Relaxed crystal structures

Ga4BiAs3 (P-43m), relaxed in HSE06+D3:
{"group": "P-43m", "cell": {"a": 5.767}, "sites": [["Ga", "4e", 0.2615, 0.2615, 0.2615], ["Bi", "1a", 0, 0, 0], ["As", "3c", 0, 0.5, 0.5]]}

MgGeAs2 (I-42d), relaxed in HSE06+D3:
{"group": "I-42d", "cell": {"a": 5.894, "c": 10.903}, "sites": [["Mg", "4a", 0, 0, 0], ["Ge", "4b", 0, 0, 0.5], ["As", "8d", 0.2743, 0.25, 0.125]]}
